Relaxed structures from a DFT study of IrCl(CO)3 adsorbed on Ir(111)

They can include metastable forms and reference structures, such as a clean host or a free molecule. Learned potentials proposed many of the starting structures, and made any amorphous part.

A slab (C3ClIr97O3), relaxed in rev-vdW-DF2 with the first 64 atoms held:
104
Lattice="10.9144 0 0 -5.4572 9.4522 0 0 0 30" pbc="T T F"
Ir 1.364 0.788 6
Ir 4.093 0.788 6
Ir 6.822 0.788 6
Ir 9.55 0.788 6
Ir 0 3.151 6
Ir 2.729 3.151 6
Ir 5.457 3.151 6
Ir 8.186 3.151 6
Ir -1.364 5.514 6
Ir 1.364 5.514 6
Ir 4.093 5.514 6
Ir 6.822 5.514 6
Ir -2.729 7.877 6
Ir 0 7.877 6
Ir 2.729 7.877 6
Ir 5.457 7.877 6
Ir 0 0 8.228
Ir 2.729 0 8.228
Ir 5.457 0 8.228
Ir 8.186 0 8.228
Ir -1.364 2.363 8.228
Ir 1.364 2.363 8.228
Ir 4.093 2.363 8.228
Ir 6.822 2.363 8.228
Ir -2.729 4.726 8.228
Ir 0 4.726 8.228
Ir 2.729 4.726 8.228
Ir 5.457 4.726 8.228
Ir -4.093 7.089 8.228
Ir -1.364 7.089 8.228
Ir 1.364 7.089 8.228
Ir 4.093 7.089 8.228
Ir 0 1.575 10.456
Ir 2.729 1.575 10.456
Ir 5.457 1.575 10.456
Ir 8.186 1.575 10.456
Ir -1.364 3.938 10.456
Ir 1.364 3.938 10.456
Ir 4.093 3.938 10.456
Ir 6.822 3.938 10.456
Ir -2.729 6.301 10.456
Ir 0 6.301 10.456
Ir 2.729 6.301 10.456
Ir 5.457 6.301 10.456
Ir -4.093 8.665 10.456
Ir -1.364 8.665 10.456
Ir 1.364 8.665 10.456
Ir 4.093 8.665 10.456
Ir 1.364 0.788 12.684
Ir 4.093 0.788 12.684
Ir 6.822 0.788 12.684
Ir 9.55 0.788 12.684
Ir 0 3.151 12.684
Ir 2.729 3.151 12.684
Ir 5.457 3.151 12.684
Ir 8.186 3.151 12.684
Ir -1.364 5.514 12.684
Ir 1.364 5.514 12.684
Ir 4.093 5.514 12.684
Ir 6.822 5.514 12.684
Ir -2.729 7.877 12.684
Ir 0 7.877 12.684
Ir 2.729 7.877 12.684
Ir 5.457 7.877 12.684
Ir 2.733 0 14.897
Ir -1.358 2.365 14.89
Ir 1.367 2.381 14.919
Ir 4.083 2.389 14.93
Ir 6.814 2.363 14.891
Ir -2.723 4.727 14.893
Ir 0.011 4.727 14.914
Ir 2.705 4.72 14.929
Ir 5.438 4.714 14.915
Ir -1.325 7.063 14.949
Ir 1.359 7.073 14.893
Ir 4.081 7.074 14.891
Ir 6.825 7.08 14.888
Ir 2.722 9.446 14.889
Ir -5.453 9.451 14.882
Ir -0.003 9.45 14.892
Ir 2.765 6.353 17.047
Ir -0.03 1.515 17.058
Ir 2.747 1.518 17.073
Ir 5.468 1.563 17.084
Ir 8.183 1.564 17.079
Ir -1.419 3.917 17.062
Ir 6.838 3.924 17.072
Ir -2.754 6.291 17.078
Ir 5.47 6.318 17.058
Ir -4.096 8.651 17.073
Ir -1.37 8.679 17.079
Ir 1.363 8.695 17.064
Ir 4.101 8.656 17.059
Ir 4.122 3.93 17.174
Ir 1.327 3.845 17.299
Ir -0.037 6.336 17.367
C 1.041 3.343 19.082
Ir 1.822 5.629 19.31
C -0.21 6.227 19.309
Cl 3.907 4.375 19.594
O 0.8 2.868 20.121
O -0.926 6.325 20.241
C 2.283 7.082 20.381
O 2.584 8.011 20.991

A slab (C3ClIr97O3), relaxed in rev-vdW-DF2 with the first 64 atoms held:
104
Lattice="10.9144 0 0 -5.4572 9.4522 0 0 0 30" pbc="T T F"
Ir 1.364 0.788 6
Ir 4.093 0.788 6
Ir 6.822 0.788 6
Ir 9.55 0.788 6
Ir 0 3.151 6
Ir 2.729 3.151 6
Ir 5.457 3.151 6
Ir 8.186 3.151 6
Ir -1.364 5.514 6
Ir 1.364 5.514 6
Ir 4.093 5.514 6
Ir 6.822 5.514 6
Ir -2.729 7.877 6
Ir 0 7.877 6
Ir 2.729 7.877 6
Ir 5.457 7.877 6
Ir 0 0 8.228
Ir 2.729 0 8.228
Ir 5.457 0 8.228
Ir 8.186 0 8.228
Ir -1.364 2.363 8.228
Ir 1.364 2.363 8.228
Ir 4.093 2.363 8.228
Ir 6.822 2.363 8.228
Ir -2.729 4.726 8.228
Ir 0 4.726 8.228
Ir 2.729 4.726 8.228
Ir 5.457 4.726 8.228
Ir -4.093 7.089 8.228
Ir -1.364 7.089 8.228
Ir 1.364 7.089 8.228
Ir 4.093 7.089 8.228
Ir 0 1.575 10.456
Ir 2.729 1.575 10.456
Ir 5.457 1.575 10.456
Ir 8.186 1.575 10.456
Ir -1.364 3.938 10.456
Ir 1.364 3.938 10.456
Ir 4.093 3.938 10.456
Ir 6.822 3.938 10.456
Ir -2.729 6.301 10.456
Ir 0 6.301 10.456
Ir 2.729 6.301 10.456
Ir 5.457 6.301 10.456
Ir -4.093 8.665 10.456
Ir -1.364 8.665 10.456
Ir 1.364 8.665 10.456
Ir 4.093 8.665 10.456
Ir 1.364 0.788 12.684
Ir 4.093 0.788 12.684
Ir 6.822 0.788 12.684
Ir 9.55 0.788 12.684
Ir 0 3.151 12.684
Ir 2.729 3.151 12.684
Ir 5.457 3.151 12.684
Ir 8.186 3.151 12.684
Ir -1.364 5.514 12.684
Ir 1.364 5.514 12.684
Ir 4.093 5.514 12.684
Ir 6.822 5.514 12.684
Ir -2.729 7.877 12.684
Ir 0 7.877 12.684
Ir 2.729 7.877 12.684
Ir 5.457 7.877 12.684
Ir -1.354 2.356 14.898
Ir 1.369 2.395 14.941
Ir 4.091 2.358 14.9
Ir 6.827 2.351 14.89
Ir -2.719 4.723 14.898
Ir 0.011 4.727 14.903
Ir 2.726 4.722 14.902
Ir 5.455 4.721 14.896
Ir -1.358 7.085 14.889
Ir 1.371 7.071 14.938
Ir 4.093 7.08 14.889
Ir 6.824 7.081 14.898
Ir -5.454 9.448 14.895
Ir -2.724 9.449 14.9
Ir 0.016 9.432 14.924
Ir 2.72 9.432 14.922
Ir -0.009 1.531 17.075
Ir 2.759 1.527 17.078
Ir 5.464 1.582 17.077
Ir 8.202 1.578 17.073
Ir -1.385 3.913 17.076
Ir 4.136 3.914 17.075
Ir 6.834 3.924 17.077
Ir -2.722 6.284 17.076
Ir -0.021 6.28 17.117
Ir 2.77 6.276 17.113
Ir 5.472 6.287 17.075
Ir -4.083 8.646 17.078
Ir -1.373 8.636 17.071
Ir 4.127 8.637 17.073
Ir 1.374 8.667 17.155
Ir 1.376 3.874 17.277
C 1.392 3.711 19.234
Ir 1.381 5.814 19.35
Cl 1.39 8.441 19.507
O 1.403 2.912 20.104
C -0.104 5.777 20.55
C 2.858 5.781 20.561
O -1.011 5.777 21.255
O 3.759 5.782 21.273

A slab (C3ClIr97O3), relaxed in rev-vdW-DF2 with the first 64 atoms held:
104
Lattice="10.9144 0 0 -5.4572 9.4522 0 0 0 30" pbc="T T F"
Ir 1.364 0.788 6
Ir 4.093 0.788 6
Ir 6.822 0.788 6
Ir 9.55 0.788 6
Ir 0 3.151 6
Ir 2.729 3.151 6
Ir 5.457 3.151 6
Ir 8.186 3.151 6
Ir -1.364 5.514 6
Ir 1.364 5.514 6
Ir 4.093 5.514 6
Ir 6.822 5.514 6
Ir -2.729 7.877 6
Ir 0 7.877 6
Ir 2.729 7.877 6
Ir 5.457 7.877 6
Ir 0 0 8.228
Ir 2.729 0 8.228
Ir 5.457 0 8.228
Ir 8.186 0 8.228
Ir -1.364 2.363 8.228
Ir 1.364 2.363 8.228
Ir 4.093 2.363 8.228
Ir 6.822 2.363 8.228
Ir -2.729 4.726 8.228
Ir 0 4.726 8.228
Ir 2.729 4.726 8.228
Ir 5.457 4.726 8.228
Ir -4.093 7.089 8.228
Ir -1.364 7.089 8.228
Ir 1.364 7.089 8.228
Ir 4.093 7.089 8.228
Ir 0 1.575 10.456
Ir 2.729 1.575 10.456
Ir 5.457 1.575 10.456
Ir 8.186 1.575 10.456
Ir -1.364 3.938 10.456
Ir 1.364 3.938 10.456
Ir 4.093 3.938 10.456
Ir 6.822 3.938 10.456
Ir -2.729 6.301 10.456
Ir 0 6.301 10.456
Ir 2.729 6.301 10.456
Ir 5.457 6.301 10.456
Ir -4.093 8.665 10.456
Ir -1.364 8.665 10.456
Ir 1.364 8.665 10.456
Ir 4.093 8.665 10.456
Ir 1.364 0.788 12.684
Ir 4.093 0.788 12.684
Ir 6.822 0.788 12.684
Ir 9.55 0.788 12.684
Ir 0 3.151 12.684
Ir 2.729 3.151 12.684
Ir 5.457 3.151 12.684
Ir 8.186 3.151 12.684
Ir -1.364 5.514 12.684
Ir 1.364 5.514 12.684
Ir 4.093 5.514 12.684
Ir 6.822 5.514 12.684
Ir -2.729 7.877 12.684
Ir 0 7.877 12.684
Ir 2.729 7.877 12.684
Ir 5.457 7.877 12.684
Ir 0.005 0.006 14.894
Ir 2.739 0.003 14.888
Ir 5.468 0.016 14.913
Ir 8.191 0.014 14.889
Ir -1.364 2.37 14.893
Ir 1.369 2.365 14.896
Ir 4.129 2.357 14.932
Ir 6.841 2.376 14.934
Ir -2.722 4.714 14.916
Ir -0.024 4.706 14.931
Ir 2.736 4.721 14.902
Ir 5.481 4.716 14.916
Ir -4.087 7.081 14.893
Ir -1.358 7.08 14.893
Ir 1.363 7.089 14.889
Ir 4.099 7.089 14.893
Ir 8.225 1.539 17.068
Ir 0.035 1.556 17.077
Ir 2.727 1.567 17.079
Ir 1.401 3.935 17.075
Ir 4.072 3.952 17.076
Ir -2.71 6.345 17.068
Ir 0.022 6.324 17.069
Ir 2.739 6.303 17.074
Ir 5.446 6.342 17.068
Ir 1.399 8.639 17.064
Ir -4.076 8.666 17.074
Ir -1.366 8.651 17.07
Ir 4.106 8.666 17.071
Ir 5.453 1.557 17.151
Ir 6.782 4.002 17.233
Ir -1.299 3.949 17.267
C 6.705 4.335 19.227
C -1.243 4.112 19.284
Ir 8.092 2.857 19.383
Cl 5.936 1.374 19.483
O 6.167 5.029 20.015
O -0.576 4.703 20.065
C 8.369 2.493 21.218
O 8.565 2.258 22.327

A slab (C3ClIr97O3), relaxed in rev-vdW-DF2 with the first 64 atoms held:
104
Lattice="10.9144 0 0 -5.4572 9.4522 0 0 0 30" pbc="T T F"
Ir 1.364 0.788 6
Ir 4.093 0.788 6
Ir 6.822 0.788 6
Ir 9.55 0.788 6
Ir 0 3.151 6
Ir 2.729 3.151 6
Ir 5.457 3.151 6
Ir 8.186 3.151 6
Ir -1.364 5.514 6
Ir 1.364 5.514 6
Ir 4.093 5.514 6
Ir 6.822 5.514 6
Ir -2.729 7.877 6
Ir 0 7.877 6
Ir 2.729 7.877 6
Ir 5.457 7.877 6
Ir 0 0 8.228
Ir 2.729 0 8.228
Ir 5.457 0 8.228
Ir 8.186 0 8.228
Ir -1.364 2.363 8.228
Ir 1.364 2.363 8.228
Ir 4.093 2.363 8.228
Ir 6.822 2.363 8.228
Ir -2.729 4.726 8.228
Ir 0 4.726 8.228
Ir 2.729 4.726 8.228
Ir 5.457 4.726 8.228
Ir -4.093 7.089 8.228
Ir -1.364 7.089 8.228
Ir 1.364 7.089 8.228
Ir 4.093 7.089 8.228
Ir 0 1.575 10.456
Ir 2.729 1.575 10.456
Ir 5.457 1.575 10.456
Ir 8.186 1.575 10.456
Ir -1.364 3.938 10.456
Ir 1.364 3.938 10.456
Ir 4.093 3.938 10.456
Ir 6.822 3.938 10.456
Ir -2.729 6.301 10.456
Ir 0 6.301 10.456
Ir 2.729 6.301 10.456
Ir 5.457 6.301 10.456
Ir -4.093 8.665 10.456
Ir -1.364 8.665 10.456
Ir 1.364 8.665 10.456
Ir 4.093 8.665 10.456
Ir 1.364 0.788 12.684
Ir 4.093 0.788 12.684
Ir 6.822 0.788 12.684
Ir 9.55 0.788 12.684
Ir 0 3.151 12.684
Ir 2.729 3.151 12.684
Ir 5.457 3.151 12.684
Ir 8.186 3.151 12.684
Ir -1.364 5.514 12.684
Ir 1.364 5.514 12.684
Ir 4.093 5.514 12.684
Ir 6.822 5.514 12.684
Ir -2.729 7.877 12.684
Ir 0 7.877 12.684
Ir 2.729 7.877 12.684
Ir 5.457 7.877 12.684
Ir 2.737 0.001 14.894
Ir 5.466 0.007 14.916
Ir 4.125 2.345 14.931
Ir 6.822 2.349 14.895
Ir 1.368 2.357 14.892
Ir 9.544 2.351 14.887
Ir 0.001 4.727 14.892
Ir 2.734 4.731 14.899
Ir 5.457 4.724 14.894
Ir 8.182 4.719 14.893
Ir -1.356 7.092 14.892
Ir 1.368 7.111 14.918
Ir 4.086 7.116 14.929
Ir 6.817 7.089 14.891
Ir 5.443 9.444 14.912
Ir 2.713 9.45 14.929
Ir 0.013 1.596 17.06
Ir 2.704 1.569 17.074
Ir 8.212 1.604 17.066
Ir -1.361 3.929 17.071
Ir 1.367 3.932 17.076
Ir 4.088 3.954 17.074
Ir 6.83 3.957 17.073
Ir -2.726 6.291 17.078
Ir -0.015 6.26 17.063
Ir 2.739 6.259 17.075
Ir 5.474 6.283 17.078
Ir -1.4 8.643 17.065
Ir -4.066 8.651 17.069
Ir 1.341 8.586 17.238
Ir 4.125 8.652 17.157
Ir 5.422 1.605 17.272
C 1.1 8.351 19.23
C 5.255 1.575 19.286
Ir 7.139 0.845 19.381
Cl 4.04 9.15 19.487
O 0.773 7.544 20.026
O 4.414 1.848 20.073
C 7.335 1.299 21.206
O 7.456 1.614 22.306

A slab (C3ClIr97O3), relaxed in rev-vdW-DF2 with the first 64 atoms held:
104
Lattice="10.9144 0 0 -5.4572 9.4522 0 0 0 30" pbc="T T F"
Ir 1.364 0.788 6
Ir 4.093 0.788 6
Ir 6.822 0.788 6
Ir 9.55 0.788 6
Ir 0 3.151 6
Ir 2.729 3.151 6
Ir 5.457 3.151 6
Ir 8.186 3.151 6
Ir -1.364 5.514 6
Ir 1.364 5.514 6
Ir 4.093 5.514 6
Ir 6.822 5.514 6
Ir -2.729 7.877 6
Ir 0 7.877 6
Ir 2.729 7.877 6
Ir 5.457 7.877 6
Ir 0 0 8.228
Ir 2.729 0 8.228
Ir 5.457 0 8.228
Ir 8.186 0 8.228
Ir -1.364 2.363 8.228
Ir 1.364 2.363 8.228
Ir 4.093 2.363 8.228
Ir 6.822 2.363 8.228
Ir -2.729 4.726 8.228
Ir 0 4.726 8.228
Ir 2.729 4.726 8.228
Ir 5.457 4.726 8.228
Ir -4.093 7.089 8.228
Ir -1.364 7.089 8.228
Ir 1.364 7.089 8.228
Ir 4.093 7.089 8.228
Ir 0 1.575 10.456
Ir 2.729 1.575 10.456
Ir 5.457 1.575 10.456
Ir 8.186 1.575 10.456
Ir -1.364 3.938 10.456
Ir 1.364 3.938 10.456
Ir 4.093 3.938 10.456
Ir 6.822 3.938 10.456
Ir -2.729 6.301 10.456
Ir 0 6.301 10.456
Ir 2.729 6.301 10.456
Ir 5.457 6.301 10.456
Ir -4.093 8.665 10.456
Ir -1.364 8.665 10.456
Ir 1.364 8.665 10.456
Ir 4.093 8.665 10.456
Ir 1.364 0.788 12.684
Ir 4.093 0.788 12.684
Ir 6.822 0.788 12.684
Ir 9.55 0.788 12.684
Ir 0 3.151 12.684
Ir 2.729 3.151 12.684
Ir 5.457 3.151 12.684
Ir 8.186 3.151 12.684
Ir -1.364 5.514 12.684
Ir 1.364 5.514 12.684
Ir 4.093 5.514 12.684
Ir 6.822 5.514 12.684
Ir -2.729 7.877 12.684
Ir 0 7.877 12.684
Ir 2.729 7.877 12.684
Ir 5.457 7.877 12.684
Ir 0.001 0.001 14.892
Ir 2.733 0.004 14.899
Ir -1.356 2.366 14.892
Ir 1.368 2.385 14.918
Ir 4.086 2.39 14.928
Ir 6.817 2.363 14.891
Ir -2.721 4.727 14.894
Ir 0.009 4.733 14.915
Ir 2.713 4.724 14.929
Ir 5.443 4.718 14.912
Ir -4.09 7.083 14.892
Ir -1.333 7.072 14.931
Ir 1.364 7.075 14.895
Ir 4.087 7.077 14.887
Ir 2.725 9.445 14.893
Ir 0 9.45 14.894
Ir -0.015 1.534 17.063
Ir 2.739 1.533 17.075
Ir 5.474 1.557 17.078
Ir 8.189 1.565 17.078
Ir -1.4 3.917 17.065
Ir 6.849 3.925 17.069
Ir -2.754 6.295 17.073
Ir 2.754 6.33 17.067
Ir 5.47 6.322 17.06
Ir -4.09 8.658 17.076
Ir -1.369 8.68 17.074
Ir 1.372 8.683 17.073
Ir 4.096 8.656 17.072
Ir 1.341 3.86 17.237
Ir 4.124 3.926 17.157
Ir -0.035 6.331 17.271
C 1.096 3.622 19.227
C -0.203 6.3 19.286
Ir 1.679 5.568 19.383
Cl 4.038 4.424 19.487
O 0.768 2.814 20.021
O -1.047 6.575 20.07
C 1.866 6.007 21.212
O 1.979 6.309 22.317
